Relaxed point defects in Ca2SrO3 (P-3m1)

Each is one defect in a periodic cell, named by the atoms that it adds and removes. Nearby atoms may have rearranged, and its site needn't be the most stable one. Unless it was free, the lattice is the bulk crystal's, which may come from another functional.

One interstitial Ru atom (Ca36O54RuSr18, charge +2), loosely relaxed in r2SCAN:
109
Lattice="10.4225 0 0 5.2112 9.0261 0 0 0 17.071" pbc="T T T"
O 3.474 2.007 1.213
O 6.971 2.028 1.314
O 10.401 2.027 1.315
O 5.24 5.023 1.314
O 12.131 5.024 1.315
O 6.955 7.994 1.315
O 10.417 7.992 1.314
O 13.897 8.023 1.342
O 8.687 5.017 1.373
Sr 1.678 0.967 2.65
Sr 5.273 0.967 2.647
Sr 3.475 4.083 2.649
Sr 8.686 1.004 2.876
Sr 6.965 4.023 2.851
Sr 10.408 4.022 2.853
Sr 5.213 7.019 2.877
Sr 8.687 7.006 2.856
Sr 12.159 7.021 2.877
O 0.026 0.016 4.401
O 6.92 0.016 4.4
O 3.472 0.101 4.377
O 1.82 2.959 4.378
O 5.13 2.962 4.377
O 8.687 3.006 4.419
O 3.473 5.985 4.4
O 6.948 6.019 4.418
O 10.423 6.016 4.417
Ru 3.477 2.009 4.641
Ca 6.969 1.964 5.818
Ca 10.4 1.962 5.82
Ca 8.685 5.015 5.777
Ca 5.186 5.053 5.817
Ca 12.185 5.053 5.818
Ca 6.902 8.025 5.818
Ca 10.468 8.024 5.817
Ca 13.897 8.021 5.782
O 8.685 0.997 7.148
Ca 3.475 2.005 7.107
O 5.208 7.023 7.149
O 12.163 7.023 7.15
O 1.586 0.915 7.242
O 5.364 0.914 7.239
O 6.938 4.003 7.156
O 10.434 4.003 7.155
O 3.475 4.187 7.236
O 8.685 7.034 7.156
Ca 8.685 3.009 8.539
Ca 6.949 6.014 8.537
Ca 10.42 6.015 8.538
Ca 13.896 6.058 8.57
Ca 12.196 9.003 8.571
Ca 15.596 9.003 8.572
Ca 5.395 3.112 8.689
Ca 11.975 3.111 8.691
Ca 8.685 8.814 8.689
O 3.475 2.007 9.711
O 6.982 2.022 9.921
O 10.388 2.023 9.922
O 5.244 5.033 9.92
O 8.685 5.014 9.881
O 12.126 5.034 9.919
O 6.948 7.984 9.92
O 10.424 7.984 9.92
O 13.897 8.022 9.926
Ca 1.722 0.993 11.268
Ca 5.225 0.994 11.267
Ca 8.685 1.008 11.281
Ca 3.473 4.026 11.264
Ca 6.982 4.029 11.317
Ca 10.389 4.03 11.318
Ca 5.216 7.015 11.279
Ca 8.686 6.981 11.316
Ca 12.155 7.015 11.28
O 0.012 0.005 12.607
O 3.474 0.012 12.585
O 6.937 0.005 12.607
O 1.748 3.001 12.585
O 5.2 3.002 12.585
O 8.686 3.019 12.636
O 3.475 6.004 12.608
O 6.957 6.012 12.634
O 10.415 6.012 12.635
Sr 3.474 2.006 14.129
Sr 6.947 2.003 14.141
Sr 10.424 2.003 14.141
Sr 5.212 5.014 14.141
Sr 12.16 5.014 14.142
Sr 6.947 8.022 14.142
Sr 10.424 8.023 14.143
Sr 13.897 8.025 14.118
Sr 8.686 5.016 14.185
O 1.727 0.995 15.662
O 5.222 0.996 15.662
O 8.686 0.995 15.665
O 3.475 4.025 15.662
O 6.949 4.011 15.67
O 10.423 4.01 15.67
O 5.203 7.025 15.665
O 8.684 7.022 15.672
O 12.168 7.024 15.665
Ca 5.225 3.015 16.973
Ca 8.687 3.007 17.028
Ca 12.148 3.015 16.974
Ca 6.946 6.019 17.027
Ca 10.426 6.019 17.025
Ca 13.897 6.049 16.996
Ca 8.686 9.013 16.977
Ca 12.188 9.011 16.996
Ca 15.607 9.011 16.998

One interstitial Ru atom (Ca36O54RuSr18, charge +4), relaxed in r2SCAN:
109
Lattice="10.4225 0 0 5.2112 9.0261 0 0 0 17.071" pbc="T T T"
O 3.58 2.065 1.295
O 10.321 2.061 1.299
O 6.948 7.909 1.301
O 6.95 2.002 1.392
O 5.21 5.016 1.392
O 8.689 5.015 1.393
O 12.16 4.985 1.39
O 10.401 8.035 1.392
O 13.918 8.034 1.392
Sr 1.743 1.008 2.05
Sr 5.243 1.026 2.841
Sr 8.657 1.024 2.842
Sr 3.51 4.026 2.84
Sr 10.389 4.025 2.841
Sr 5.217 6.984 2.842
Sr 8.681 6.984 2.841
Sr 6.95 4.01 2.89
Sr 12.16 7.016 2.881
O 0.117 0.065 4.505
O 3.351 0.07 4.501
O 1.738 2.854 4.492
O 5.194 2.997 4.463
O 8.703 2.996 4.464
O 3.473 6.014 4.452
O 6.948 6.035 4.464
O 10.423 6.014 4.452
O 12.159 9.022 4.45
Ru 1.733 0.992 4.596
Ca 6.948 1.995 5.817
Ca 5.205 5.014 5.819
Ca 8.692 5.015 5.819
Ca 12.158 5.088 5.867
Ca 10.487 7.981 5.868
Ca 13.831 7.982 5.87
Ca 3.776 2.176 6.043
Ca 10.118 2.177 6.048
Ca 6.948 7.666 6.051
O 1.737 0.998 6.608
O 5.249 0.976 7.198
O 8.647 0.975 7.199
O 6.949 4.008 7.174
O 3.471 4.052 7.197
O 10.426 4.053 7.197
O 5.17 6.996 7.2
O 8.727 6.997 7.199
O 12.16 7.017 7.172
Ca 6.947 0.004 8.602
Ca 12.16 3.108 8.616
Ca 3.481 6.009 8.602
Ca 10.415 6.009 8.602
Ca 8.775 8.972 8.618
Ca 15.543 8.971 8.619
Ca 5.257 3.032 8.651
Ca 8.638 3.032 8.653
Ca 6.948 5.957 8.653
O 3.451 1.989 9.821
O 10.447 1.989 9.82
O 6.949 8.048 9.818
O 6.949 2.011 9.923
O 5.219 5.008 9.924
O 8.679 5.008 9.924
O 12.16 5.009 9.899
O 10.42 8.021 9.899
O 13.899 8.021 9.9
Ca 1.737 0.999 11.262
Ca 5.214 1.001 11.301
Ca 8.683 1 11.302
Ca 3.476 4.01 11.301
Ca 6.948 4.008 11.339
Ca 10.421 4.01 11.302
Ca 5.211 7.017 11.303
Ca 8.685 7.017 11.303
Ca 12.16 7.018 11.277
O 0.005 0.003 12.621
O 3.47 0.002 12.62
O 1.738 3 12.619
O 5.196 2.998 12.626
O 8.702 2.997 12.626
O 3.475 6.015 12.605
O 6.949 6.033 12.625
O 10.423 6.016 12.604
O 12.16 9.024 12.606
Sr 12.16 5.034 14.125
Sr 10.441 8.01 14.126
Sr 13.88 8.01 14.126
Sr 3.47 2.003 14.153
Sr 6.949 2.003 14.153
Sr 10.428 2.003 14.154
Sr 5.21 5.016 14.153
Sr 8.688 5.015 14.153
Sr 6.949 8.026 14.151
O 5.231 0.99 15.681
O 8.667 0.991 15.682
O 3.474 4.033 15.682
O 6.949 4.011 15.691
O 10.423 4.033 15.683
O 5.195 7.01 15.684
O 8.703 7.01 15.684
O 12.16 7.019 15.722
O 1.738 1.001 15.821
Ca 12.161 3.139 16.919
Ca 8.802 8.963 16.922
Ca 15.521 8.963 16.924
Ca 5.237 3.023 17.014
Ca 8.664 3.022 17.015
Ca 6.95 5.991 17.016
Ca 10.426 6.02 17.034
Ca 13.896 6.021 17.034
Ca 12.161 9.021 17.034

One interstitial Ru atom (Ca36O54RuSr18, atomic moments summing to 1.8 μB), loosely relaxed in r2SCAN:
109
Lattice="10.4225 0 0 5.2112 9.0261 0 0 0 17.071" pbc="T T T"
O 3.52 2.038 1.214
O 10.353 2.088 1.202
O 6.978 7.913 1.198
O 12.162 5.022 1.322
O 10.426 8.024 1.321
O 13.898 8.024 1.318
O 6.946 2.006 1.355
O 5.213 5.015 1.355
O 8.682 5.016 1.352
Ru 1.681 0.957 1.631
Sr 5.165 0.986 2.872
Sr 8.748 0.991 2.868
Sr 3.44 3.983 2.871
Sr 6.951 4.012 2.879
Sr 10.46 3.988 2.874
Sr 12.163 7.029 2.882
Sr 5.237 7.088 2.868
Sr 8.677 7.075 2.876
Sr 1.743 1.009 4.109
O 6.954 0.009 4.419
O 5.193 2.998 4.441
O 8.708 2.999 4.443
O 3.485 6.024 4.416
O 6.95 6.041 4.443
O 10.422 6.023 4.423
O 12.165 3.247 4.575
O 8.888 8.921 4.592
O 15.444 8.922 4.609
Ca 6.951 1.996 5.779
Ca 5.201 5.023 5.778
Ca 8.698 5.022 5.781
Ca 12.162 5.076 5.828
Ca 10.477 7.994 5.83
Ca 13.846 7.994 5.833
Ca 3.622 2.089 5.963
Ca 10.277 2.084 5.964
Ca 6.947 7.862 5.959
O 1.74 1.005 7.11
O 5.244 1.029 7.215
O 8.654 1.03 7.217
O 3.511 4.029 7.214
O 6.95 4.015 7.16
O 10.389 4.03 7.213
O 5.219 6.981 7.216
O 8.681 6.983 7.214
O 12.162 7.022 7.232
Ca 12.161 3.021 8.541
Ca 8.699 9.02 8.545
Ca 15.622 9.02 8.546
Ca 6.949 0.01 8.554
Ca 5.245 3.03 8.574
Ca 8.653 3.03 8.575
Ca 3.483 6.014 8.554
Ca 6.95 5.98 8.575
Ca 10.416 6.015 8.554
O 3.469 2.003 9.876
O 6.949 2.015 9.909
O 10.43 2.002 9.876
O 5.22 5.012 9.909
O 8.68 5.012 9.909
O 12.16 5.008 9.891
O 6.949 8.031 9.876
O 10.417 8.028 9.893
O 13.905 8.028 9.893
Ca 1.738 1.003 11.245
Ca 3.474 4.013 11.248
Ca 10.424 4.012 11.249
Ca 12.16 7.019 11.24
Ca 5.212 1.003 11.251
Ca 8.685 1.003 11.251
Ca 6.949 4.011 11.28
Ca 5.211 7.021 11.251
Ca 8.688 7.022 11.251
O 5.214 3.011 12.588
O 8.683 3.012 12.589
O 12.16 3.02 12.585
O 6.949 6.012 12.585
O 10.427 6.018 12.592
O 13.893 6.018 12.592
O 8.696 9.021 12.587
O 12.16 9.022 12.592
O 15.625 9.021 12.587
Sr 3.482 2.011 14.108
Sr 6.947 2.004 14.13
Sr 10.415 2.013 14.105
Sr 5.212 5.016 14.129
Sr 8.684 5.017 14.129
Sr 12.159 5.026 14.122
Sr 6.95 8.007 14.108
Sr 10.433 8.015 14.122
Sr 13.884 8.014 14.117
O 1.735 1.003 15.49
O 5.231 1.001 15.642
O 8.665 1.002 15.638
O 3.484 4.031 15.64
O 6.943 4.007 15.646
O 10.412 4.033 15.637
O 5.195 7 15.634
O 8.703 7 15.634
O 12.161 7.018 15.669
Ca 12.159 3.06 16.93
Ca 8.729 8.994 16.925
Ca 15.578 8.987 16.911
Ca 6.947 0.001 17.049
Ca 5.224 3.017 17.022
Ca 8.66 3.028 17.018
Ca 6.951 5.987 17.013
Ca 3.477 6.015 17.051
Ca 10.42 6.017 17.051

One interstitial Ru atom (Ca36O54RuSr18, charge -2), loosely relaxed in r2SCAN:
109
Lattice="10.4225 0 0 5.2112 9.0261 0 0 0 17.071" pbc="T T T"
Ca 3.421 0.044 0.012
Ca 1.747 2.941 0.014
O 3.71 2.145 1.247
O 10.254 2.206 1.157
O 7.035 7.778 1.154
O 6.973 2.003 1.337
O 5.223 5.037 1.335
O 8.682 5.013 1.334
O 12.155 5.018 1.329
O 13.756 7.945 1.265
O 10.424 8.019 1.331
Ru 1.226 0.707 1.672
Sr 5.19 1 2.847
Sr 8.83 0.968 2.812
Sr 3.46 3.999 2.844
Sr 5.252 7.163 2.812
Sr 10.477 3.949 2.865
Sr 6.967 4.024 2.852
Sr 12.151 7.013 2.89
Sr 8.656 7.1 2.865
Sr 1.843 1.062 3.958
O 13.913 6.055 4.448
O 12.201 9.021 4.445
O 5.21 3.011 4.453
O 8.705 3.007 4.454
O 6.957 6.035 4.453
O 10.431 6.023 4.457
O 12.183 3.272 4.609
O 8.926 8.915 4.608
O 15.554 8.981 4.769
Ca 6.974 1.996 5.756
Ca 5.218 5.044 5.757
Ca 8.713 5.032 5.76
Ca 12.171 5.096 5.826
Ca 10.499 7.994 5.826
Ca 13.873 8.01 5.821
Ca 3.619 2.088 5.948
Ca 10.331 2.064 5.92
Ca 6.953 7.916 5.919
O 1.777 1.026 7.184
O 5.255 1.036 7.227
O 8.667 1.046 7.235
O 3.526 4.033 7.226
O 6.962 4.019 7.17
O 10.4 4.031 7.228
O 5.239 6.985 7.236
O 8.691 6.993 7.227
O 12.18 7.032 7.259
Ca 0.006 0.005 8.537
Ca 3.495 0 8.54
Ca 6.961 0.018 8.55
Ca 1.748 3.028 8.539
Ca 10.424 6.019 8.547
Ca 5.257 3.035 8.562
Ca 8.668 3.033 8.559
Ca 3.497 6.019 8.552
Ca 6.962 5.991 8.558
O 3.475 2.008 9.889
O 6.955 2.018 9.914
O 10.436 2.007 9.887
O 5.228 5.014 9.913
O 8.688 5.015 9.911
O 12.163 5.012 9.896
O 6.954 8.035 9.886
O 10.423 8.03 9.897
O 13.916 8.036 9.898
Ca 12.154 7.016 11.248
Ca 1.739 1.004 11.264
Ca 5.206 1.001 11.256
Ca 8.692 1.01 11.255
Ca 3.471 4.011 11.255
Ca 6.955 4.015 11.272
Ca 10.427 4.014 11.258
Ca 5.219 7.023 11.254
Ca 8.688 7.024 11.256
O 5.205 3.006 12.566
O 8.685 3.01 12.58
O 12.155 3.015 12.582
O 6.949 6.016 12.579
O 10.429 6.023 12.584
O 13.888 6.017 12.575
O 8.687 9.017 12.584
O 12.154 9.019 12.574
O 15.622 9.019 12.591
Sr 3.472 2.006 14.144
Sr 6.928 2.001 14.122
Sr 10.411 2.015 14.143
Sr 5.196 4.998 14.123
Sr 8.69 5.016 14.133
Sr 6.949 8.008 14.144
Sr 13.861 8.003 14.108
Sr 12.152 5 14.161
Sr 10.407 8.025 14.163
O 1.732 0.999 15.498
O 5.215 1.004 15.625
O 8.615 1.001 15.583
O 3.475 4.016 15.628
O 6.946 4.01 15.579
O 10.411 4.038 15.62
O 5.172 6.959 15.584
O 8.703 6.998 15.619
O 12.14 7.009 15.643
Ca 15.452 8.921 16.858
Ca 6.897 -0.001 17.043
Ca 5.251 3.03 17.015
Ca 8.644 3.043 17.008
Ca 6.959 5.964 17.005
Ca 13.868 5.975 17.048
Ca 10.399 6.005 17.06

One interstitial Ru atom (Ca36O54RuSr18, charge -1, atomic moments summing to 0.9 μB), loosely relaxed in r2SCAN:
109
Lattice="10.4225 0 0 5.2112 9.0261 0 0 0 17.071" pbc="T T T"
O 3.507 2.114 1.206
O 10.362 2.181 1.182
O 7.01 7.758 1.165
O 8.687 5.003 1.344
O 12.162 5.043 1.328
O 10.443 8.02 1.321
O 13.859 8.007 1.301
O 6.95 1.997 1.356
O 5.209 5.009 1.352
Ru 1.559 0.725 1.654
Sr 5.117 0.99 2.846
Sr 8.825 0.989 2.834
Sr 3.439 3.997 2.86
Sr 6.957 4.012 2.868
Sr 10.47 3.996 2.867
Sr 12.166 7.037 2.887
Sr 5.253 7.111 2.855
Sr 8.665 7.101 2.867
Sr 1.77 1.037 4.03
O 6.964 0.015 4.413
O 5.195 3.003 4.438
O 8.713 3.003 4.44
O 3.49 6.041 4.43
O 6.953 6.037 4.45
O 10.428 6.034 4.442
O 12.17 3.267 4.582
O 8.887 8.931 4.642
O 15.487 8.944 4.683
Ca 6.959 1.992 5.755
Ca 5.208 5.032 5.768
Ca 8.703 5.029 5.772
Ca 12.166 5.09 5.825
Ca 10.489 7.999 5.828
Ca 13.851 8.004 5.827
Ca 3.617 2.083 5.949
Ca 10.299 2.075 5.943
Ca 6.95 7.892 5.943
O 1.749 1.019 7.146
O 5.251 1.037 7.221
O 8.657 1.038 7.223
O 3.516 4.03 7.217
O 6.953 4.016 7.161
O 10.393 4.03 7.217
O 5.226 6.984 7.225
O 8.684 6.986 7.222
O 12.169 7.028 7.246
Ca 3.489 -0.001 8.542
Ca 10.417 0 8.544
Ca 12.164 3.025 8.542
Ca 10.42 6.017 8.55
Ca 6.953 0.016 8.552
Ca 5.249 3.032 8.567
Ca 8.657 3.032 8.565
Ca 3.487 6.017 8.551
Ca 6.953 5.985 8.565
O 3.471 2.006 9.882
O 6.951 2.018 9.911
O 10.431 2.006 9.882
O 5.221 5.013 9.911
O 8.683 5.015 9.91
O 12.162 5.01 9.895
O 6.951 8.034 9.881
O 10.418 8.03 9.894
O 13.907 8.031 9.896
Ca 12.156 7.02 11.246
Ca 1.739 1.005 11.253
Ca 5.209 1.004 11.255
Ca 8.687 1.006 11.252
Ca 3.472 4.012 11.255
Ca 6.949 4.013 11.276
Ca 10.425 4.014 11.254
Ca 5.214 7.023 11.252
Ca 8.688 7.024 11.254
O 5.211 3.009 12.582
O 8.681 3.01 12.583
O 12.159 3.02 12.586
O 6.948 6.015 12.581
O 10.427 6.022 12.59
O 13.891 6.021 12.585
O 8.693 9.023 12.588
O 12.157 9.022 12.587
O 15.623 9.022 12.588
Sr 3.477 2.012 14.13
Sr 6.939 2 14.135
Sr 10.412 2.019 14.121
Sr 5.205 5.01 14.127
Sr 8.685 5.013 14.129
Sr 12.157 5.016 14.147
Sr 6.95 8.006 14.122
Sr 10.424 8.019 14.141
Sr 13.876 8.012 14.118
O 1.729 1 15.481
O 5.223 1.001 15.643
O 8.65 1.003 15.623
O 3.485 4.034 15.63
O 6.94 3.994 15.616
O 10.408 4.042 15.622
O 5.185 6.989 15.613
O 8.705 6.994 15.621
O 12.155 7.021 15.66
Ca 15.548 8.98 16.895
Ca 5.209 3.011 17.03
Ca 8.67 3.029 17.02
Ca 12.156 3.009 17.007
Ca 6.953 5.938 17
Ca 8.694 9.011 16.988
Ca 6.933 0.004 17.051
Ca 3.468 6.006 17.051
Ca 10.414 6.013 17.054

One interstitial Ru atom (Ca36O54RuSr18, charge +1, atomic moments summing to 2.7 μB), loosely relaxed in r2SCAN:
109
Lattice="10.4225 0 0 5.2112 9.0261 0 0 0 17.071" pbc="T T T"
O 6.965 7.856 1.245
O 3.418 2.039 1.267
O 10.472 2.059 1.268
O 5.21 5.005 1.348
O 8.688 5.006 1.348
O 12.162 5.033 1.321
O 10.419 8.035 1.315
O 13.905 8.035 1.312
O 6.95 2.002 1.356
Ru 1.705 0.767 1.552
Sr 5.162 0.992 2.877
Sr 8.738 0.992 2.878
Sr 3.452 4.022 2.881
Sr 6.949 4.009 2.88
Sr 10.448 4.028 2.885
Sr 5.202 7.047 2.898
Sr 8.702 7.044 2.901
Sr 12.163 7.038 2.883
Sr 1.739 1.044 4.146
O 6.95 0.018 4.407
O 5.191 3.002 4.436
O 8.708 3.003 4.436
O 6.95 6.038 4.438
O 10.423 6.03 4.424
O 13.901 6.029 4.421
O 12.162 3.264 4.524
O 8.867 8.928 4.576
O 15.456 8.927 4.582
Ca 6.949 1.998 5.785
Ca 5.204 5.022 5.795
Ca 8.693 5.022 5.797
Ca 12.161 5.081 5.833
Ca 10.473 8.002 5.835
Ca 13.848 8.002 5.836
Ca 3.644 2.099 5.973
Ca 10.254 2.098 5.974
Ca 6.948 7.845 5.967
O 1.738 1.014 7.053
O 5.247 1.029 7.211
O 8.651 1.029 7.211
O 3.509 4.031 7.207
O 6.949 4.015 7.158
O 10.39 4.032 7.206
O 5.216 6.984 7.211
O 8.683 6.985 7.21
O 12.161 7.028 7.223
Ca 12.16 3.025 8.542
Ca 8.698 9.022 8.543
Ca 15.622 9.021 8.545
Ca 6.949 0.013 8.557
Ca 5.247 3.032 8.581
Ca 8.651 3.032 8.582
Ca 3.482 6.017 8.553
Ca 6.949 5.981 8.582
Ca 10.416 6.017 8.553
O 3.467 2.004 9.87
O 6.949 2.02 9.911
O 10.43 2.004 9.87
O 5.219 5.013 9.911
O 8.679 5.013 9.911
O 12.16 5.008 9.887
O 6.949 8.035 9.871
O 10.413 8.03 9.889
O 13.907 8.03 9.89
Ca 1.738 1.006 11.238
Ca 5.211 1.005 11.246
Ca 8.687 1.005 11.246
Ca 3.471 4.015 11.247
Ca 10.427 4.015 11.247
Ca 5.213 7.023 11.249
Ca 8.686 7.024 11.249
Ca 12.16 7.02 11.227
Ca 6.949 4.016 11.281
O 3.482 0 12.594
O 10.416 0 12.594
O 5.211 3.012 12.594
O 8.686 3.012 12.594
O 12.16 3.019 12.592
O 6.95 6.015 12.599
O 10.428 6.021 12.596
O 13.893 6.02 12.595
O 12.16 9.023 12.589
Sr 3.476 2.017 14.105
Sr 6.948 2.005 14.119
Sr 10.422 2.019 14.104
Sr 5.21 5.012 14.122
Sr 8.689 5.013 14.122
Sr 12.161 5.028 14.114
Sr 6.95 8.016 14.104
Sr 10.441 8.016 14.097
Sr 13.878 8.016 14.095
O 1.736 1.003 15.549
O 5.234 1.012 15.648
O 8.66 1.014 15.645
O 5.2 7.001 15.64
O 8.698 7.002 15.642
O 3.487 4.029 15.656
O 6.949 3.994 15.667
O 10.411 4.03 15.656
O 12.16 7.027 15.666
Ca 12.162 3.116 16.924
Ca 8.813 8.975 16.872
Ca 15.499 8.97 16.859
Ca 6.948 0.005 17.043
Ca 5.224 3.021 17.029
Ca 8.672 3.024 17.028
Ca 6.95 5.945 17.004
Ca 10.425 6.021 17.043
Ca 13.896 6.02 17.042

One interstitial Ru atom (Ca36O54RuSr18, charge +3, atomic moments summing to 0.9 μB), relaxed in r2SCAN:
109
Lattice="10.4225 0 0 5.2112 9.0261 0 0 0 17.071" pbc="T T T"
O 3.468 2.002 1.271
O 6.962 2.028 1.324
O 10.395 2.029 1.319
O 5.237 5.014 1.325
O 12.126 5.023 1.319
O 6.955 7.989 1.321
O 10.412 7.991 1.319
O 13.893 8.021 1.339
O 8.686 5.014 1.389
Sr 5.287 0.944 2.603
Sr 1.643 0.952 2.617
Sr 3.459 4.106 2.606
Sr 6.978 4.029 2.832
Sr 10.403 4.023 2.842
Sr 8.686 6.995 2.84
Sr 8.68 1.001 2.867
Sr 5.207 7.017 2.867
Sr 12.16 7.021 2.868
O 0.027 0.015 4.395
O 6.895 0.029 4.392
O 3.433 0.184 4.413
O 1.888 2.882 4.403
O 8.689 3.001 4.42
O 3.473 5.963 4.393
O 6.945 6.023 4.419
O 10.429 6.02 4.417
O 5.108 2.959 4.469
Ru 3.552 2.034 4.673
Ca 7.003 1.952 5.843
Ca 10.401 1.952 5.829
Ca 8.689 5.015 5.777
Ca 5.192 5.088 5.843
Ca 12.191 5.063 5.833
Ca 6.888 8.026 5.831
Ca 10.484 8.019 5.836
Ca 13.897 8.023 5.784
O 8.692 0.993 7.145
O 6.945 4.009 7.141
O 10.437 4.005 7.139
O 5.205 7.03 7.147
O 8.688 7.035 7.139
O 12.166 7.022 7.14
O 1.6 0.922 7.215
O 5.355 0.926 7.213
Ca 3.47 2.004 7.237
O 3.481 4.173 7.213
Ca 8.689 3.012 8.547
Ca 6.953 6.017 8.547
Ca 10.422 6.016 8.545
Ca 13.896 6.056 8.575
Ca 12.194 9.006 8.575
Ca 15.601 9.007 8.574
Ca 5.436 3.137 8.693
Ca 11.936 3.137 8.7
Ca 8.686 8.768 8.698
O 3.475 2.006 9.664
O 6.987 2.021 9.912
O 10.386 2.022 9.915
O 5.244 5.039 9.912
O 8.688 5.015 9.873
O 12.129 5.04 9.913
O 6.945 7.983 9.914
O 10.43 7.983 9.912
O 13.897 8.023 9.911
Ca 1.722 0.993 11.265
Ca 5.225 0.995 11.263
Ca 8.685 1.007 11.281
Ca 3.475 4.027 11.263
Ca 6.982 4.03 11.323
Ca 10.387 4.032 11.325
Ca 5.215 7.017 11.281
Ca 8.686 6.979 11.324
Ca 12.155 7.017 11.282
O 0.011 0.006 12.602
O 3.474 0.013 12.576
O 6.935 0.007 12.601
O 1.748 3.001 12.576
O 5.199 3.001 12.577
O 8.684 3.017 12.633
O 3.474 6.002 12.601
O 6.956 6.011 12.633
O 10.414 6.012 12.634
Sr 3.472 2.004 14.122
Sr 6.945 2.003 14.138
Sr 10.422 2.003 14.137
Sr 5.208 5.013 14.137
Sr 12.16 5.012 14.138
Sr 6.946 8.024 14.137
Sr 10.421 8.024 14.138
Sr 13.895 8.022 14.108
Sr 8.684 5.013 14.184
O 1.727 0.997 15.674
O 5.215 0.998 15.675
O 8.683 0.993 15.667
O 3.471 4.017 15.675
O 6.945 4.01 15.682
O 10.42 4.01 15.68
O 5.202 7.022 15.668
O 8.682 7.018 15.681
O 12.164 7.023 15.667
Ca 5.222 3.015 16.966
Ca 8.684 3.002 17.015
Ca 12.141 3.014 16.963
Ca 6.941 6.02 17.015
Ca 10.425 6.019 17.016
Ca 13.894 6.052 16.976
Ca 8.68 9.008 16.964
Ca 12.189 9.006 16.975
Ca 15.599 9.006 16.978
